Relaxed structures: LaAu2GaSi

Films of LaAu2GaSi with (100) faces were cut to different thicknesses. Each has the bulk's composition, and bare surfaces. Indices refer to the conventional cell of the ordered crystal (P4/nmm). The in-plane lattice was held at the bulk's, and all atoms relaxed.

LaAu2GaSi (P4/nmm), relaxed in r2SCAN+D3(BJ):
{"group": "P4/nmm", "origin": 2, "cell": {"a": 4.345, "c": 10.508}, "sites": [["Au", "2a", 0.25, 0.75, 0], ["Au", "2c", 0.25, 0.25, 0.363], ["Ga", "2b", 0.25, 0.75, 0.5], ["La", "2c", 0.25, 0.25, 0.7561], ["Si", "2c", 0.25, 0.25, 0.1317]]}

The (100) surface of LaAu2GaSi (P4/nmm), 4.3 Å film, relaxed in r2SCAN:
10
Lattice="4.3707 0 0 0 10.5625 0 0 0 15.1646" pbc="T T F"
Au 2.185 0.02 6.27
Si 0 1.066 6.443
Ga 2.185 5.19 6.5
La 0 8.218 6.617
Au 0 3.58 6.751
Au 2.185 6.982 8.413
La 2.185 2.344 8.548
Ga 0 5.373 8.664
Si 2.185 9.497 8.722
Au 0 10.542 8.895

The (100) surface of LaAu2GaSi (P4/nmm), 4.3 Å film, relaxed in PBEsol:
10
Lattice="4.3289 0 0 0 10.4986 0 0 0 15.1646" pbc="T T F"
Au 2.164 10.477 6.313
Ga 2.164 5.249 6.433
Si 0 1.086 6.476
Au 0 3.624 6.654
La 0 8.077 6.676
La 2.164 2.422 8.488
Au 2.164 6.875 8.51
Ga 0 5.25 8.732
Si 2.164 9.412 8.688
Au 0 0.022 8.851

The (100) surface of LaAu2GaSi (P4/nmm), 4.3 Å film, relaxed in r2SCAN+D3(BJ):
10
Lattice="4.3442 0 0 0 10.5108 0 0 0 15.1646" pbc="T T F"
Au 2.172 0.002 6.311
Ga 2.172 5.317 6.369
Si 0 1.099 6.494
Au 0 3.676 6.625
La 0 8.025 6.635
La 2.172 2.486 8.53
Au 2.172 6.835 8.54
Si 2.172 9.411 8.67
Ga 0 5.194 8.795
Au 0 10.509 8.853

The (100) surface of LaAu2GaSi (P4/nmm), 6.5 Å film, relaxed in r2SCAN:
15
Lattice="4.3707 0 0 0 10.5625 0 0 0 17.3292" pbc="T T F"
Au 2.185 0.086 6.232
Si 0 1.155 6.349
Ga 2.185 5.249 6.595
La 0 8.165 6.582
Au 0 3.642 6.735
Au 0 0.029 8.665
La 2.185 2.376 8.665
Ga 0 5.451 8.665
Au 2.185 6.933 8.665
Si 2.185 9.352 8.665
Au 0 3.642 10.594
Ga 2.185 5.249 10.734
La 0 8.165 10.747
Si 0 1.155 10.981
Au 2.185 0.086 11.097

The (100) surface of LaAu2GaSi (P4/nmm), 6.5 Å film, relaxed in PBEsol:
15
Lattice="4.3289 0 0 0 10.4986 0 0 0 17.3292" pbc="T T F"
Au 2.164 0.041 6.323
Si 0 1.166 6.365
Ga 2.164 5.211 6.594
La 0 8.099 6.616
Au 0 3.632 6.732
Au 0 0.064 8.665
La 2.164 2.398 8.665
Ga 0 5.421 8.665
Au 2.164 6.888 8.665
Si 2.164 9.3 8.665
Au 0 3.632 10.597
Ga 2.164 5.211 10.735
La 0 8.099 10.713
Au 2.164 0.041 11.006
Si 0 1.166 10.964

The (100) surface of LaAu2GaSi (P4/nmm), 6.5 Å film, relaxed in r2SCAN+D3(BJ):
15
Lattice="4.3442 0 0 0 10.5108 0 0 0 17.3292" pbc="T T F"
Au 2.172 0.072 6.244
Si 0 1.154 6.351
Ga 2.172 5.233 6.581
La 0 8.109 6.575
Au 0 3.634 6.72
Au 0 0.037 8.665
La 2.172 2.382 8.665
Ga 0 5.422 8.665
Au 2.172 6.892 8.665
Si 2.172 9.302 8.665
Au 0 3.634 10.609
Ga 2.172 5.233 10.748
La 0 8.109 10.754
Si 0 1.154 10.978
Au 2.172 0.072 11.085

The (100) surface of LaAu2GaSi (P4/nmm), 8.7 Å film, relaxed in r2SCAN:
20
Lattice="4.3707 0 0 0 10.5625 0 0 0 19.4938" pbc="T T F"
Au 2.185 10.51 6.277
Si 0 1.059 6.426
Ga 2.185 5.254 6.376
Au 0 3.629 6.518
La 0 7.993 6.593
La 2.185 2.499 8.569
Ga 0 5.276 8.644
Si 2.185 9.197 8.567
Au 2.185 6.731 8.658
Au 0 10.561 8.764
Au 2.185 0.001 10.73
Au 0 3.831 10.835
Ga 2.185 5.286 10.85
Si 0 1.366 10.927
La 0 8.063 10.925
La 2.185 2.569 12.901
Au 2.185 6.933 12.976
Ga 0 5.308 13.118
Si 2.185 9.503 13.068
Au 0 0.053 13.217

The (100) surface of LaAu2GaSi (P4/nmm), 8.7 Å film, relaxed in PBEsol:
20
Lattice="4.3289 0 0 0 10.4986 0 0 0 19.4938" pbc="T T F"
Si 0 1.084 6.445
Ga 2.164 5.217 6.399
Au 2.164 10.429 6.358
Au 0 3.613 6.538
La 0 7.93 6.633
La 2.164 2.489 8.593
Si 2.164 9.131 8.594
Ga 0 5.237 8.651
Au 2.164 6.69 8.662
Au 0 0.001 8.761
Au 2.164 -0.001 10.733
Au 0 3.808 10.832
Ga 2.164 5.261 10.843
Si 0 1.368 10.9
La 0 8.009 10.901
La 2.164 2.569 12.861
Au 2.164 6.885 12.956
Si 2.164 9.415 13.049
Au 0 0.069 13.136
Ga 0 5.282 13.095

The (100) surface of LaAu2GaSi (P4/nmm), 8.7 Å film, relaxed in r2SCAN+D3(BJ):
20
Lattice="4.3442 0 0 0 10.5108 0 0 0 19.4938" pbc="T T F"
Au 2.172 10.449 6.297
Si 0 1.068 6.43
Ga 2.172 5.25 6.368
Au 0 3.625 6.506
La 0 7.933 6.58
La 2.172 2.503 8.583
Ga 0 5.248 8.634
Si 2.172 9.142 8.576
Au 2.172 6.692 8.672
Au 0 0 8.761
Au 2.172 0 10.733
Au 0 3.819 10.822
Si 0 1.369 10.918
Ga 2.172 5.263 10.86
La 0 8.007 10.911
La 2.172 2.578 12.914
Au 2.172 6.886 12.988
Ga 0 5.26 13.126
Si 2.172 9.443 13.064
Au 0 0.061 13.197

The (100) surface of LaAu2GaSi (P4/nmm), 10.8 Å film, relaxed in r2SCAN:
25
Lattice="4.3707 0 0 0 10.5625 0 0 0 21.6584" pbc="T T F"
Ga 2.185 5.272 6.34
Au 2.185 0.029 6.373
Si 0 1.099 6.447
Au 0 3.632 6.527
La 0 8.123 6.565
La 2.185 2.584 8.631
Ga 0 5.332 8.552
Au 2.185 6.767 8.558
Si 2.185 9.217 8.616
Au 0 0.053 8.817
Si 0 1.533 10.829
Au 0 3.97 10.829
Ga 2.185 5.377 10.829
La 0 7.918 10.829
Au 2.185 10.536 10.829
Au 0 0.053 12.841
La 2.185 2.584 13.028
Si 2.185 9.217 13.042
Ga 0 5.332 13.107
Au 2.185 6.767 13.101
Au 0 3.632 15.131
La 0 8.123 15.093
Si 0 1.099 15.212
Au 2.185 0.029 15.286
Ga 2.185 5.272 15.318

The (100) surface of LaAu2GaSi (P4/nmm), 10.8 Å film, relaxed in PBEsol:
25
Lattice="4.3289 0 0 0 10.4986 0 0 0 21.6584" pbc="T T F"
Au 2.164 0.004 6.436
Ga 2.164 5.229 6.37
Si 0 1.121 6.485
Au 0 3.626 6.553
La 0 8.055 6.611
La 2.164 2.569 8.647
Ga 0 5.294 8.586
Au 2.164 6.727 8.575
Si 2.164 9.161 8.644
Au 0 0.049 8.821
Au 2.164 0 10.829
Si 0 1.516 10.829
Au 0 3.932 10.829
Ga 2.164 5.351 10.829
La 0 7.894 10.829
Au 0 0.049 12.837
La 2.164 2.569 13.011
Si 2.164 9.161 13.015
Ga 0 5.294 13.072
Au 2.164 6.727 13.083
La 0 8.055 15.047
Au 0 3.626 15.105
Au 2.164 0.004 15.223
Si 0 1.121 15.173
Ga 2.164 5.229 15.288

The (100) surface of LaAu2GaSi (P4/nmm), 10.8 Å film, relaxed in r2SCAN+D3(BJ):
25
Lattice="4.3442 0 0 0 10.5108 0 0 0 21.6584" pbc="T T F"
Ga 2.172 5.26 6.34
Au 2.172 0.019 6.384
Si 0 1.105 6.456
Au 0 3.629 6.525
La 0 8.06 6.561
La 2.172 2.579 8.638
Ga 0 5.301 8.564
Au 2.172 6.729 8.572
Si 2.172 9.168 8.623
Au 0 0.051 8.816
Si 0 1.518 10.829
Au 0 3.945 10.829
Ga 2.172 5.35 10.829
La 0 7.884 10.829
Au 2.172 10.493 10.829
Au 0 0.051 12.842
La 2.172 2.579 13.02
Si 2.172 9.168 13.035
Ga 0 5.301 13.094
Au 2.172 6.729 13.086
Au 0 3.629 15.133
La 0 8.06 15.097
Si 0 1.105 15.203
Au 2.172 0.019 15.275
Ga 2.172 5.26 15.318
